Relaxed structures from a DFT study of SiPh(OMe)3 adsorbed on bare RuO2(110)

They can include metastable forms and reference structures, such as a clean host or a free molecule. Learned potentials proposed many of the starting structures, and made any amorphous part.

A slab (C9H14O75Ru36Si, net moment 7.3 μB), relaxed in vdW-DF2 with the first 36 atoms held:
135
Lattice="11.6063 0 0 -4.2956 10.7821 0 0 0 34.0362" pbc="T T F"
O 0 0 5.157
O 8.956 1.797 5.157
O 6.306 3.593 5.157
O 3.655 5.391 5.157
O 1.006 7.188 5.157
O -1.644 8.985 5.157
O 2.441 0.748 6.425
Ru 4.477 0.898 6.425
Ru 10.28 0.898 6.425
O 6.514 1.049 6.425
O -0.208 2.545 6.425
Ru 1.828 2.695 6.425
Ru 7.63 2.695 6.425
O 3.865 2.846 6.425
O 8.747 4.342 6.425
Ru -0.822 4.493 6.425
Ru 4.981 4.493 6.425
O 1.214 4.642 6.425
O 6.097 6.139 6.425
Ru 2.331 6.29 6.425
Ru 8.134 6.29 6.425
O -1.436 6.44 6.425
O 3.447 7.936 6.425
Ru -0.32 8.086 6.425
Ru 5.483 8.086 6.425
O 7.519 8.237 6.425
O 0.797 9.732 6.425
Ru -2.969 9.883 6.425
Ru 2.833 9.883 6.425
O 4.869 10.034 6.425
O 0 0 7.691
O 8.956 1.797 7.691
O 6.306 3.593 7.691
O 3.655 5.391 7.691
O 1.006 7.188 7.691
O -1.644 8.985 7.691
O 4.468 0.894 8.373
O 1.824 2.688 8.375
O -0.825 4.487 8.373
O 8.131 6.283 8.378
O 5.484 8.075 8.369
O 2.824 9.875 8.365
Ru 5.791 0.002 9.62
Ru 3.153 1.791 9.636
Ru 0.501 3.59 9.619
Ru 9.44 5.397 9.641
Ru 6.824 7.17 9.642
Ru 4.159 8.976 9.601
O 5.272 10.629 9.649
O 2.032 0.14 9.686
O 6.917 1.646 9.658
Ru 8.95 1.792 9.688
O -0.621 1.937 9.671
O 4.269 3.443 9.666
Ru 6.301 3.588 9.698
O 8.332 3.739 9.678
O 1.618 5.238 9.664
Ru 3.652 5.384 9.698
O 5.689 5.529 9.682
O -1.038 7.038 9.675
Ru 0.997 7.182 9.698
O 3.034 7.327 9.678
O 7.929 8.828 9.673
Ru -1.648 8.978 9.71
O 0.382 9.128 9.685
Ru 7.306 10.774 9.685
O 4.485 0.914 10.905
O 1.828 2.699 10.9
O -0.828 4.497 10.877
O 5.489 8.078 10.871
O 2.838 9.88 10.857
O 8.131 6.285 10.956
O 8.933 1.781 11.662
O 6.291 3.569 11.675
O 3.643 5.357 11.677
O 0.995 7.135 11.689
O -1.657 8.961 11.699
O 7.261 10.761 11.657
Ru 1.811 2.66 12.834
Ru -0.836 4.481 12.79
Ru 5.481 8.06 12.784
O 0.816 9.687 12.848
Ru 2.827 9.846 12.768
O 2.425 0.732 12.876
Ru 4.476 0.839 12.855
O -0.219 2.555 12.944
O 8.772 4.333 12.946
O 3.462 7.932 12.948
Ru -3.022 9.899 12.946
Ru 10.236 0.898 13.023
O 6.505 0.98 12.967
Ru 7.625 2.675 13.015
O 3.836 2.78 12.991
Ru 4.962 4.459 13.012
O 1.177 4.592 13.001
O 6.087 6.146 12.965
Ru 8.13 6.278 12.975
O -1.428 6.412 12.974
Ru -0.289 8.051 12.981
O 7.498 8.217 12.966
O 4.835 9.979 12.968
Ru 2.333 6.25 13.053
O 6.299 3.564 14.123
O 1.048 7.176 14.149
O 7.247 10.771 14.077
O 8.935 1.762 14.185
O 3.634 5.361 14.184
O -1.602 9.201 14.415
O 8.209 6.247 14.932
O 4.437 0.396 15.07
H 2.976 2.429 15.44
H 7.082 7.908 15.516
H 6.245 6.331 15.632
Si -1.16 10.211 15.648
H 6.429 0.533 15.717
H 5.492 2.041 15.823
C 7.209 6.842 15.757
C 2.041 2.083 15.864
H 1.225 4.076 15.935
C 5.461 0.964 15.974
C 1.864 0.709 16.176
C 1.053 3.032 16.17
H -1.104 7.348 16.485
H 0.625 7.753 16.57
C 0.679 0.339 16.837
C -0.138 2.626 16.783
H 7.53 6.751 16.799
H 5.203 0.716 17.002
H -0.917 3.349 16.994
C -0.352 7.933 17.019
O -0.681 9.358 16.964
C -0.314 1.283 17.13
H -3.784 10.083 17.104
H 10.376 0.966 17.613
H -0.339 7.658 18.071
